Relaxed structures from a DFT study of an N dangling bond (backed by two Si) near the interface of Si3N4 on the polar faces of Al0.25Ga0.75N

They can include metastable forms and reference structures, such as a clean host or a free molecule. Learned potentials proposed many of the starting structures, and made any amorphous part.

A periodic cell (Al20Ga55H20N146Si50, charge -1), relaxed in r2SCAN:
291
Lattice="11.4786 0 0 -0.4415 11.4701 0 -0.3003 -0.2072 23.7841" pbc="T T T"
H 7.263 10.317 0.011
N 10.196 1.203 0.47
N 0.04 6.632 0.536
N 9.173 4.409 0.676
N 6.988 1.981 0.775
N 3.83 2.717 0.831
N 0.749 3.523 0.833
N 6.089 5.029 0.765
N 2.122 8.898 0.829
N 10.559 9.681 0.808
N 4.302 11.081 0.769
N 1.633 0.416 0.933
N 3.099 5.805 0.937
N 8.3 7.371 0.91
N 5.24 8.042 0.899
N 7.464 10.423 0.995
Ga 8.741 2.498 1.234
Al 0.403 1.679 1.346
Ga 10.137 7.856 1.322
Al 9.246 10.969 1.301
Ga 6.533 0.279 1.415
Ga 3.356 0.895 1.427
Ga 5.686 3.189 1.391
Ga 10.949 4.873 1.394
Ga 7.834 5.572 1.44
Al 4.76 6.269 1.443
Ga 1.788 7.048 1.367
Al 0.836 10.188 1.402
Ga 2.576 4.098 1.452
Ga 6.984 8.632 1.532
Ga 3.898 9.331 1.483
N 8.786 2.511 3.242
N 9.224 10.933 3.219
N 0.355 1.751 3.261
N 5.657 3.317 3.348
N 10.961 4.841 3.304
N 10.099 7.837 3.281
N 0.857 10.072 3.312
N 6.522 0.203 3.361
N 3.485 0.951 3.373
N 2.571 4.053 3.397
N 7.821 5.543 3.36
N 4.819 6.325 3.363
N 1.732 7.108 3.363
N 6.943 8.608 3.439
N 3.892 9.316 3.407
Ga 1.679 0.441 3.916
Ga 10.093 1.237 3.933
Ga 6.993 2.01 3.925
Ga 9.198 4.281 3.946
Al 3.037 5.824 3.922
Ga 10.543 9.644 3.921
Ga 3.898 2.749 3.983
Ga 0.8 3.513 3.962
Al 6.083 5.052 3.968
Ga -0.037 6.604 3.986
Ga 8.328 7.338 3.969
Al 5.21 8.074 4.006
Al 2.132 8.851 3.989
Ga 7.451 10.43 3.96
Ga 4.338 11.139 4.025
N 6.1 5.036 5.849
N 2.992 5.835 5.844
N 1.687 0.452 5.885
N 10.091 1.218 5.88
N 6.981 1.951 5.891
N 3.888 2.741 5.923
N 0.768 3.535 5.913
N 9.247 4.291 5.892
N -0.035 6.548 5.933
N 8.331 7.35 5.901
N 5.183 8.121 5.882
N 2.159 8.842 5.889
N 10.53 9.641 5.869
N 7.415 10.447 5.907
N 4.36 11.12 5.971
Al 6.538 0.204 6.521
Ga 8.757 2.488 6.511
Ga 5.662 3.252 6.532
Ga 2.561 4.041 6.525
Al 10.976 4.792 6.521
Ga 7.868 5.547 6.496
Ga 4.768 6.311 6.517
Al 1.715 7.086 6.492
Ga 10.108 7.864 6.53
Ga 6.971 8.633 6.497
Al 3.887 9.358 6.522
Ga 0.825 10.136 6.546
Ga 9.205 10.907 6.537
Ga 3.447 0.953 6.564
Ga 0.375 1.728 6.56
N 6.523 0.206 8.414
N 8.752 2.486 8.445
N 10.984 4.777 8.412
N 7.82 5.538 8.426
N 1.718 7.083 8.379
N 6.937 8.607 8.431
N 3.916 9.32 8.409
N 3.415 0.987 8.523
N 0.406 1.687 8.524
N 5.619 3.276 8.483
N 2.6 3.993 8.481
N 4.82 6.302 8.471
N 10.102 7.893 8.465
N 0.84 10.178 8.51
N 9.204 10.899 8.477
Ga 9.192 4.294 9.037
Ga -0.047 6.584 9.034
Ga 8.308 7.346 9.016
Al 5.216 8.078 9.028
Ga 10.073 1.213 9.131
Ga 6.972 1.985 9.082
Al 3.889 2.743 9.105
Ga 0.828 3.502 9.141
Al 6.102 5.021 9.056
Ga 3.014 5.801 9.093
Ga 2.146 8.846 9.113
Ga 7.415 10.397 9.072
Ga 4.308 11.124 9.079
Al 1.706 0.44 9.168
Ga 10.55 9.68 9.191
N 6.124 4.99 10.949
N 8.338 7.364 10.918
N 5.2 8.071 10.908
N 7.018 1.97 11.032
N 3.888 2.749 11
N 9.185 4.289 10.951
N 2.959 5.825 11.036
N -0.021 6.613 10.956
N 7.403 10.394 10.999
N 4.262 11.038 11.022
N 1.67 0.436 11.081
N 10.05 1.258 11.062
N 0.805 3.478 11.135
N 2.174 8.79 11.077
N 10.557 9.727 11.181
Ga 10.947 4.842 11.547
Ga 6.474 0.161 11.601
Al 8.762 2.536 11.598
Ga 5.658 3.211 11.622
Ga 7.862 5.605 11.602
Ga 4.779 6.263 11.559
Ga 10.095 7.887 11.596
Ga 6.978 8.595 11.558
Al 3.923 9.254 11.603
Ga 3.454 0.949 11.722
Al 0.327 1.681 11.661
Al 1.665 7.055 11.679
Ga 2.593 4.04 11.786
Ga 9.1 10.962 11.816
Ga 0.926 10.101 11.86
H 0.252 1.525 13.241
H 3.626 1.084 13.284
N 6.208 0.132 13.445
N 8.829 2.983 13.355
N 6.967 8.254 13.426
N 10.787 5.2 13.491
N 8.083 5.797 13.516
N 4.989 6.114 13.457
N 10.002 7.82 13.487
N 4.062 8.701 13.549
N 1.399 7.149 13.551
N 5.569 3.16 13.728
N 2.943 4.278 13.657
N 8.593 11.061 13.666
N 1.574 9.829 13.816
H 6.548 3.443 13.872
H -0.021 4.531 13.907
Si 9.139 4.583 13.953
Si 8.398 7.443 14.004
Si 5.496 7.62 14.035
H 4.267 9.63 13.954
Si -0.213 6.849 14.118
Si 4.545 4.661 14.213
H 0.434 2.655 14.311
Si 2.389 8.347 14.313
H 9.347 10.754 14.291
Si 5.683 1.391 14.489
Si 7.125 11.281 14.466
Si 8.707 2.379 14.965
N 0.55 3.401 15.014
Si 2.167 3.911 15.123
Si 0.91 10.606 15.117
N 7.307 1.463 15.243
N 1.527 0.81 15.383
N 9.089 4.039 15.572
N 10.698 10.621 15.559
N 3.367 2.76 15.716
N 5.71 7.694 15.744
N 8.476 7.902 15.704
N 4.681 0.503 15.766
N 6.628 10.25 15.765
N 10.11 1.825 15.863
N 4.706 4.854 15.946
N -0.389 6.798 15.868
N 2.828 8.054 16.004
Si -0.113 0.782 16.14
Si 3.028 1.194 16.137
Si 10.632 3.461 16.06
N 1.948 5.275 16.244
Si 7.053 8.656 16.264
Si 9.795 7.585 16.745
Si 4.396 7.948 16.739
Si 5.301 10.894 16.749
Si 4.532 3.367 16.846
N 1.32 10.035 16.761
H 6.416 2.087 16.945
Si 3.44 5.419 17.049
Si 0.498 5.775 17.006
Si -0.33 10.188 17.17
N 4.272 9.599 17.373
N 11.081 4.258 17.47
Si 2.543 9.179 17.455
N 5.689 2.393 17.6
H 6.81 6.056 17.674
N 2.606 1.366 17.792
N 10.319 8.912 17.805
N -0.112 0.303 17.884
N 4.065 6.721 17.949
N 6.866 0.149 18.04
N 9.407 6.456 17.955
N 7.091 8.798 17.992
N 3.487 4.031 18.061
H 2.017 0.641 18.176
H 8.772 2.146 18.497
N 0.615 6.762 18.45
Si 7.934 5.993 18.617
Si 7.38 10.381 18.731
Si 2.668 2.75 18.79
Si 10.06 3.912 18.898
Si 5.924 1.291 19.012
N 9.664 2.222 18.981
N 8.352 4.434 19.192
Si 10.569 6.536 19.227
N 2.127 8.861 19.194
Si 10.376 0.692 19.27
N 8.984 10.684 19.368
Si 6.511 8.14 19.549
Si 10.117 9.307 19.497
Si 4.28 6.295 19.669
N 4.982 -0.046 19.814
N 1.29 3.039 19.82
Si 1.614 7.282 19.795
N 10.926 4.997 19.936
N 3.797 2.326 19.993
N 5.427 4.918 20.023
N 2.573 5.875 20.134
N 7.503 6.872 20.081
N 4.904 7.94 20.119
N 6.396 2.492 20.239
N 9.908 7.788 20.19
N 6.644 9.767 20.167
Si 7.108 4.062 20.289
N 2.146 0.33 20.369
Si 1.725 10.075 20.433
Si 1.12 4.667 20.463
N -0.017 9.895 20.458
Si 3.776 0.761 20.648
Si 4.893 3.387 20.613
Si 4.789 9.748 20.651
Si 1.129 1.607 20.905
N 10.992 0.942 21.002
H -0.377 10.709 20.973
Si 8.688 7.38 21.313
N 0.713 7.38 21.424
H 0.171 8.244 21.381
N 3.143 9.884 21.532
Si 7.263 10.099 21.766
N 8.37 0.288 22.013
N 7.347 4.334 22.034
N 0.775 4.837 22.182
N 9.544 6.037 22.216
N 8.196 8.746 22.179
N 4.075 0.952 22.33
N 4.508 3.66 22.272
N 5.536 10.159 22.26
H 7.567 0.83 22.355
Si 9.81 1.263 22.365
N 1.669 2.306 22.393
N 10.108 3.043 22.377
H 5.474 6.153 22.399
Si -0.164 6.25 22.494
Si 8.957 4.413 22.684
Si 5.766 4.761 22.794
Si 4.051 10.835 22.802
Si 3.423 2.422 22.893
Si 0.37 3.358 22.892
H 1.895 8.668 23.591
H 10.206 9.448 23.568
H 7.944 7.323 23.683
H 4.969 7.891 23.662

A periodic cell (Al20Ga55H20N146Si50, net moment 1 μB), relaxed in r2SCAN:
291
Lattice="11.4786 0 0 -0.4415 11.4701 0 -0.3003 -0.2072 23.7841" pbc="T T T"
H 7.268 10.323 0.017
N 10.195 1.201 0.473
N 0.04 6.632 0.536
N 9.172 4.408 0.678
N 6.988 1.982 0.781
N 3.829 2.716 0.833
N 0.747 3.523 0.835
N 6.088 5.028 0.766
N 2.123 8.9 0.836
N 10.56 9.682 0.816
N 4.302 11.081 0.775
N 1.633 0.418 0.942
N 3.099 5.807 0.942
N 8.302 7.372 0.915
N 5.242 8.044 0.906
N 7.466 10.425 1.002
Ga 8.74 2.499 1.239
Ga 10.138 7.858 1.326
Al 9.247 10.97 1.309
Ga 6.534 0.28 1.421
Ga 3.357 0.895 1.435
Al 0.402 1.68 1.351
Ga 5.686 3.19 1.395
Ga 10.949 4.873 1.396
Ga 7.834 5.573 1.442
Al 4.762 6.271 1.446
Ga 1.789 7.05 1.369
Al 0.837 10.189 1.408
Ga 2.576 4.099 1.453
Ga 6.986 8.634 1.538
Ga 3.9 9.332 1.491
N 8.789 2.517 3.25
N 9.226 10.94 3.228
N 0.356 1.757 3.268
N 10.963 4.848 3.308
N 10.102 7.844 3.288
N 0.859 10.078 3.32
N 6.526 0.208 3.369
N 3.489 0.956 3.381
N 5.66 3.323 3.354
N 2.574 4.058 3.401
N 7.824 5.549 3.365
N 4.823 6.331 3.369
N 1.734 7.114 3.368
N 6.947 8.615 3.447
N 3.895 9.322 3.417
Ga 1.682 0.447 3.916
Ga 10.096 1.244 3.939
Ga 6.996 2.016 3.928
Ga 9.201 4.288 3.948
Al 3.04 5.831 3.921
Ga 10.545 9.651 3.926
Ga 3.901 2.756 3.985
Ga 0.803 3.52 3.963
Al 6.086 5.058 3.971
Ga -0.034 6.611 3.988
Ga 8.331 7.345 3.973
Al 5.215 8.08 4.01
Al 2.135 8.858 3.993
Ga 7.454 10.437 3.965
Ga 4.342 11.146 4.031
N 2.998 5.846 5.848
N 1.692 0.463 5.89
N 10.096 1.23 5.893
N 6.987 1.96 5.9
N 3.895 2.753 5.928
N 0.774 3.546 5.919
N 9.252 4.302 5.899
N 6.106 5.045 5.857
N -0.031 6.56 5.94
N 8.335 7.362 5.91
N 5.191 8.132 5.89
N 2.163 8.855 5.895
N 10.535 9.654 5.879
N 7.422 10.459 5.919
N 4.368 11.132 5.983
Al 6.547 0.216 6.529
Ga 8.761 2.502 6.512
Ga 5.669 3.262 6.532
Ga 2.569 4.054 6.521
Al 10.982 4.804 6.522
Ga 7.874 5.56 6.496
Ga 4.774 6.322 6.516
Al 1.721 7.098 6.49
Ga 10.113 7.876 6.529
Ga 6.977 8.646 6.501
Al 3.893 9.368 6.521
Ga 0.831 10.148 6.547
Ga 9.211 10.919 6.542
Ga 3.453 0.966 6.561
Ga 0.383 1.74 6.558
N 6.537 0.22 8.434
N 10.992 4.793 8.419
N 7.829 5.556 8.433
N 1.727 7.099 8.38
N 6.946 8.629 8.446
N 3.923 9.332 8.411
N 3.422 1.004 8.524
N 0.416 1.703 8.531
N 8.757 2.506 8.456
N 5.632 3.287 8.491
N 2.612 4.009 8.483
N 4.829 6.318 8.475
N 10.108 7.914 8.472
N 0.847 10.195 8.521
N 9.213 10.92 8.495
Ga 9.2 4.314 9.032
Ga -0.038 6.606 9.026
Ga 8.316 7.363 9.013
Al 5.223 8.094 9.028
Ga 10.086 1.241 9.115
Ga 6.981 2.002 9.093
Al 3.899 2.759 9.102
Ga 0.843 3.52 9.133
Al 6.109 5.035 9.051
Ga 3.022 5.817 9.089
Ga 2.155 8.861 9.111
Ga 7.428 10.411 9.083
Ga 4.309 11.137 9.064
Al 1.718 0.456 9.168
Ga 10.56 9.697 9.188
N 6.132 5.005 10.945
N 8.345 7.386 10.921
N 5.212 8.091 10.914
N 3.904 2.768 11.002
N 9.196 4.316 10.958
N 2.967 5.845 11.037
N -0.016 6.646 10.95
N 7.431 10.415 11.045
N 4.263 11.053 11.005
N 1.687 0.457 11.093
N 10.064 1.305 11.064
N 7.04 1.985 11.067
N 0.82 3.498 11.135
N 2.18 8.81 11.079
N 10.559 9.76 11.208
Ga 10.971 4.87 11.526
Ga 6.464 0.171 11.591
Al 8.78 2.588 11.59
Ga 5.669 3.234 11.633
Ga 7.863 5.627 11.585
Ga 4.786 6.277 11.556
Ga 10.099 7.906 11.602
Ga 6.984 8.6 11.562
Al 3.929 9.271 11.606
Ga 3.476 0.972 11.712
Al 0.354 1.709 11.655
Al 1.672 7.075 11.675
Ga 2.608 4.061 11.783
Ga 9.13 11.028 11.756
Ga 0.945 10.121 11.868
H 0.228 1.505 13.232
H 3.717 1.128 13.288
N 6.093 0.014 13.422
N 8.923 2.963 13.413
N 6.98 8.291 13.449
N 10.807 5.209 13.458
N 8.086 5.783 13.496
N 5.014 6.115 13.453
N 1.398 7.157 13.547
N 9.996 7.827 13.495
N 4.059 8.698 13.555
N 5.58 3.146 13.728
N 2.96 4.281 13.656
N 9.02 -0.003 13.803
N 1.575 9.835 13.813
H 6.554 3.394 13.939
H -0.002 4.54 13.878
Si 9.17 4.596 13.945
H 4.263 9.633 13.949
Si 8.397 7.426 14.01
Si 5.491 7.625 14.043
Si -0.209 6.852 14.114
Si 4.562 4.662 14.212
H 0.461 2.639 14.284
Si 2.386 8.349 14.315
H 9.321 10.971 14.353
Si 5.606 1.347 14.452
Si 6.953 11.18 14.485
Si 8.839 1.713 14.57
N 0.567 3.378 14.993
N 7.26 1.383 15.149
Si 2.182 3.899 15.117
Si 0.893 10.603 15.108
N 1.524 0.803 15.38
N 10.666 10.647 15.528
N 9.194 4.278 15.614
N 3.376 2.737 15.706
N 8.46 7.867 15.712
N 4.657 0.464 15.771
N 10.091 1.828 15.775
N 5.685 7.658 15.754
N 6.583 10.178 15.79
N 4.706 4.839 15.944
N -0.399 6.776 15.861
Si 10.633 3.448 16.012
N 2.805 8.046 16.004
Si -0.1 0.802 16.143
Si 3.023 1.178 16.143
N 1.947 5.254 16.243
Si 7.032 8.59 16.297
Si 9.788 7.56 16.749
Si 4.368 7.929 16.748
N 1.275 10.013 16.746
Si 4.541 3.348 16.84
Si 5.265 10.865 16.781
H 6.428 2.072 16.932
Si 0.494 5.752 17
Si 3.439 5.396 17.053
Si -0.376 10.186 17.147
N 11.067 4.219 17.449
N 4.239 9.577 17.386
Si 2.504 9.163 17.452
N 5.697 2.369 17.585
H 6.802 6.046 17.681
N 2.592 1.351 17.79
N 10.289 8.906 17.789
N -0.147 0.306 17.862
N 6.851 0.121 18.034
N 9.4 6.432 17.955
N 4.05 6.703 17.952
N 7.077 8.767 18.009
N 3.49 4.005 18.052
H 2.028 0.617 18.191
N 0.603 6.746 18.439
H 8.756 2.13 18.468
Si 7.924 5.979 18.627
Si 7.367 10.358 18.737
Si 2.668 2.733 18.792
Si 10.042 3.892 18.89
Si 5.916 1.278 19.013
N 9.643 2.204 18.962
N 8.343 4.419 19.191
Si 10.563 6.514 19.227
N 2.105 8.847 19.189
Si 10.357 0.683 19.273
N 8.974 10.669 19.36
Si 10.106 9.292 19.492
Si 6.5 8.118 19.572
Si 4.269 6.276 19.675
N 4.976 -0.061 19.812
N 1.289 3.025 19.816
Si 1.603 7.265 19.791
N 10.923 4.971 19.921
N 3.801 2.306 19.985
N 5.419 4.903 20.02
N 2.56 5.857 20.127
N 7.498 6.853 20.092
N 4.891 7.921 20.127
N 6.393 2.477 20.236
N 9.9 7.772 20.18
N 6.635 9.75 20.175
Si 7.104 4.047 20.293
N 2.137 0.318 20.364
N -0.031 9.888 20.447
Si 1.714 10.063 20.433
Si 1.115 4.65 20.463
Si 4.889 3.371 20.614
Si 3.769 0.743 20.651
Si 4.779 9.735 20.657
Si 1.121 1.596 20.905
N 10.98 0.937 20.994
H -0.393 10.7 20.963
Si 8.687 7.368 21.318
N 0.704 7.367 21.413
H 0.161 8.231 21.371
N 3.134 9.877 21.53
Si 7.256 10.088 21.773
N 8.364 0.278 22.015
N 7.343 4.323 22.034
N 0.768 4.827 22.178
N 9.544 6.026 22.213
N 8.196 8.737 22.178
H 7.559 0.823 22.348
N 4.067 0.942 22.331
N 4.503 3.649 22.271
N 5.526 10.147 22.263
Si 9.802 1.255 22.37
N 1.662 2.296 22.392
N 10.102 3.035 22.377
H 5.466 6.143 22.394
Si -0.166 6.242 22.498
Si 8.953 4.404 22.686
Si 5.761 4.753 22.796
Si 4.045 10.828 22.809
Si 3.418 2.414 22.896
Si 0.365 3.349 22.894
H 1.899 8.673 23.598
H 10.208 9.452 23.575
H 7.945 7.326 23.688
H 4.972 7.895 23.669

A periodic cell (Al20Ga55H20N146Si50, charge +1), relaxed in r2SCAN:
291
Lattice="11.4786 0 0 -0.4415 11.4701 0 -0.3003 -0.2072 23.7841" pbc="T T T"
H 7.266 10.316 0.014
N 10.197 1.199 0.466
N 0.04 6.63 0.529
N 9.173 4.406 0.673
N 6.988 1.978 0.77
N 3.83 2.714 0.828
N 0.748 3.521 0.83
N 6.087 5.025 0.761
N 2.124 8.898 0.831
N 10.561 9.68 0.81
N 4.301 11.079 0.771
N 1.636 0.418 0.942
N 3.095 5.804 0.945
N 8.302 7.368 0.91
N 5.242 8.041 0.9
N 7.466 10.421 0.998
Ga 8.737 2.496 1.239
Ga 10.135 7.859 1.325
Al 9.247 10.966 1.306
Ga 6.536 0.277 1.42
Ga 3.363 0.893 1.437
Al 0.398 1.68 1.35
Ga 5.689 3.186 1.395
Ga 10.948 4.87 1.395
Ga 7.835 5.571 1.44
Al 4.768 6.271 1.443
Ga 1.783 7.054 1.371
Al 0.837 10.184 1.406
Ga 2.574 4.088 1.453
Ga 6.986 8.631 1.537
Ga 3.901 9.33 1.49
N 8.789 2.513 3.244
N 9.227 10.936 3.223
N 0.358 1.753 3.263
N 5.661 3.319 3.35
N 10.964 4.844 3.304
N 10.103 7.841 3.283
N 0.86 10.077 3.314
N 6.526 0.205 3.365
N 3.488 0.953 3.379
N 2.575 4.057 3.397
N 7.823 5.545 3.361
N 4.82 6.326 3.362
N 1.735 7.11 3.362
N 6.946 8.611 3.444
N 3.896 9.319 3.413
Ga 1.683 0.444 3.92
Ga 10.096 1.239 3.936
Ga 6.997 2.012 3.928
Ga 9.2 4.284 3.946
Al 3.041 5.828 3.925
Ga 10.545 9.649 3.923
Ga 3.903 2.753 3.984
Ga 0.803 3.516 3.962
Al 6.086 5.054 3.968
Ga -0.035 6.607 3.986
Ga 8.331 7.341 3.97
Al 5.215 8.077 4.008
Al 2.136 8.856 3.991
Ga 7.455 10.433 3.963
Ga 4.344 11.142 4.03
N 2.998 5.842 5.847
N 1.693 0.459 5.89
N 10.098 1.226 5.888
N 6.987 1.956 5.898
N 3.894 2.749 5.925
N 0.776 3.542 5.915
N 9.253 4.298 5.895
N 6.106 5.042 5.853
N -0.03 6.557 5.936
N 8.336 7.358 5.906
N 5.191 8.127 5.887
N 2.163 8.85 5.892
N 10.536 9.65 5.875
N 7.423 10.454 5.915
N 4.368 11.128 5.98
Al 6.547 0.211 6.526
Ga 8.762 2.497 6.507
Ga 5.669 3.258 6.529
Ga 2.569 4.049 6.521
Al 10.983 4.8 6.517
Ga 7.874 5.556 6.491
Ga 4.775 6.318 6.514
Al 1.721 7.094 6.489
Ga 10.113 7.872 6.526
Ga 6.977 8.641 6.497
Al 3.893 9.364 6.519
Ga 0.831 10.143 6.545
Ga 9.211 10.915 6.537
Ga 3.453 0.962 6.56
Ga 0.384 1.736 6.555
N 6.538 0.213 8.431
N 8.759 2.5 8.45
N 10.994 4.788 8.414
N 7.829 5.551 8.427
N 1.728 7.093 8.38
N 6.946 8.623 8.443
N 3.923 9.327 8.41
N 3.423 1 8.524
N 0.418 1.699 8.528
N 5.631 3.282 8.489
N 2.612 4.004 8.484
N 4.828 6.313 8.475
N 10.108 7.909 8.468
N 0.847 10.19 8.52
N 9.214 10.915 8.49
Ga 9.201 4.309 9.021
Al 6.11 5.03 9.044
Ga -0.039 6.6 9.022
Ga 8.316 7.357 9.007
Al 5.224 8.089 9.023
Ga 10.087 1.235 9.108
Ga 6.983 1.996 9.083
Al 3.899 2.754 9.098
Ga 0.842 3.515 9.129
Ga 3.023 5.812 9.085
Ga 2.154 8.855 9.105
Ga 7.43 10.406 9.076
Ga 4.311 11.132 9.059
Al 1.719 0.452 9.165
Ga 10.559 9.691 9.182
N 9.198 4.31 10.945
N 6.135 4.999 10.942
N -0.016 6.639 10.947
N 8.345 7.379 10.918
N 5.213 8.084 10.913
N 3.904 2.763 11.005
N 2.971 5.838 11.041
N 7.434 10.408 11.039
N 4.266 11.046 11.005
N 1.691 0.454 11.095
N 10.068 1.299 11.057
N 7.039 1.978 11.057
N 0.822 3.495 11.135
N 2.18 8.802 11.076
N 10.559 9.753 11.207
Ga 10.965 4.864 11.526
Ga 4.792 6.27 11.545
Ga 6.471 0.164 11.577
Al 8.781 2.583 11.578
Ga 5.676 3.228 11.618
Ga 7.872 5.616 11.575
Ga 10.098 7.899 11.591
Ga 6.987 8.595 11.555
Al 3.929 9.264 11.596
Ga 3.48 0.963 11.707
Al 0.353 1.706 11.654
Al 1.67 7.068 11.667
Ga 2.607 4.053 11.769
Ga 9.132 11.027 11.751
Ga 0.942 10.115 11.855
H 0.231 1.512 13.234
H 3.746 1.127 13.289
N 6.111 0.015 13.413
N 8.916 2.961 13.39
N 6.976 8.287 13.447
N 10.799 5.202 13.452
N 8.079 5.776 13.491
N 5.018 6.104 13.453
N 1.401 7.139 13.546
N 9.988 7.805 13.49
N 4.055 8.688 13.552
N 5.584 3.141 13.733
N 2.97 4.276 13.671
N 9.026 0.002 13.798
N 1.568 9.821 13.809
H 6.563 3.383 13.935
H -0.014 4.531 13.869
H 4.258 9.623 13.946
Si 9.16 4.581 13.982
Si 8.387 7.417 14.011
Si 5.489 7.626 14.04
Si -0.211 6.833 14.111
Si 4.586 4.65 14.221
H 0.452 2.653 14.29
Si 2.382 8.341 14.307
H 9.329 10.982 14.349
Si 5.613 1.342 14.434
Si 6.968 11.181 14.48
Si 8.842 1.732 14.566
N 0.554 3.385 15.007
N 7.26 1.383 15.147
Si 2.159 3.911 15.135
Si 0.89 10.598 15.101
N 1.529 0.8 15.37
N 10.666 10.65 15.523
N 9.199 4.334 15.633
N 3.358 2.755 15.714
N 8.46 7.866 15.71
N 4.657 0.474 15.756
N 10.089 1.827 15.776
N 5.685 7.656 15.752
N 6.582 10.177 15.782
N -0.383 6.795 15.863
Si 10.586 3.469 16.006
N 4.718 4.84 15.95
N 2.806 8.038 16.004
Si -0.1 0.809 16.133
Si 3.026 1.175 16.125
N 1.949 5.261 16.259
Si 7.033 8.591 16.293
Si 9.788 7.558 16.745
Si 4.371 7.928 16.747
N 1.274 10.011 16.74
Si 4.554 3.352 16.841
Si 5.268 10.872 16.767
H 6.439 2.075 16.929
Si 0.484 5.756 17.003
Si 3.448 5.399 17.058
Si -0.379 10.19 17.14
Si 2.499 9.164 17.449
N 4.233 9.582 17.367
N 11.067 4.22 17.457
N 5.698 2.361 17.578
H 6.81 6.042 17.673
N 2.596 1.35 17.776
N 10.288 8.908 17.785
N -0.138 0.309 17.858
N 6.846 0.12 18.027
N 3.495 4.002 18.048
N 9.409 6.439 17.963
N 4.056 6.705 17.954
N 7.075 8.769 18.004
H 1.981 0.637 18.143
H 8.77 2.129 18.447
N 0.605 6.748 18.444
Si 7.932 5.975 18.619
Si 7.368 10.359 18.733
Si 2.673 2.725 18.788
Si 10.043 3.89 18.888
Si 5.913 1.274 19.012
N 9.645 2.205 18.961
N 8.354 4.422 19.195
Si 10.568 6.525 19.233
N 2.108 8.846 19.183
Si 10.361 0.686 19.269
N 8.975 10.674 19.352
Si 10.105 9.301 19.483
Si 6.506 8.122 19.567
Si 4.28 6.279 19.677
N 4.98 -0.069 19.808
N 1.303 3.024 19.815
Si 1.611 7.266 19.79
N 10.945 4.975 19.913
N 3.82 2.296 19.965
N 5.424 4.902 20.009
N 2.568 5.857 20.124
N 7.506 6.856 20.085
N 4.898 7.922 20.124
N 6.4 2.477 20.226
N 9.898 7.782 20.184
N 6.641 9.752 20.172
Si 7.113 4.043 20.292
N 2.141 0.319 20.351
N -0.029 9.886 20.442
Si 1.716 10.065 20.426
Si 1.138 4.649 20.465
Si 3.773 0.738 20.646
Si 4.894 3.37 20.608
Si 4.783 9.733 20.657
Si 1.123 1.591 20.902
N 10.983 0.934 20.988
H -0.393 10.694 20.966
Si 8.684 7.366 21.323
N 0.697 7.364 21.4
H 0.167 8.236 21.369
N 3.134 9.875 21.523
Si 7.256 10.091 21.773
N 8.365 0.277 22.012
N 7.345 4.321 22.029
N 0.773 4.825 22.174
N 9.549 6.019 22.2
N 8.19 8.734 22.178
N 4.069 0.941 22.323
N 4.502 3.647 22.262
N 5.526 10.145 22.259
H 7.565 0.817 22.369
Si 9.803 1.252 22.371
N 1.664 2.292 22.388
N 10.106 3.033 22.367
H 5.466 6.138 22.385
Si -0.165 6.238 22.498
Si 8.954 4.397 22.685
Si 5.762 4.749 22.794
Si 4.046 10.827 22.808
Si 3.421 2.41 22.894
Si 0.365 3.345 22.891
H 1.902 8.671 23.593
H 10.211 9.45 23.569
H 7.94 7.325 23.684
H 4.973 7.896 23.663
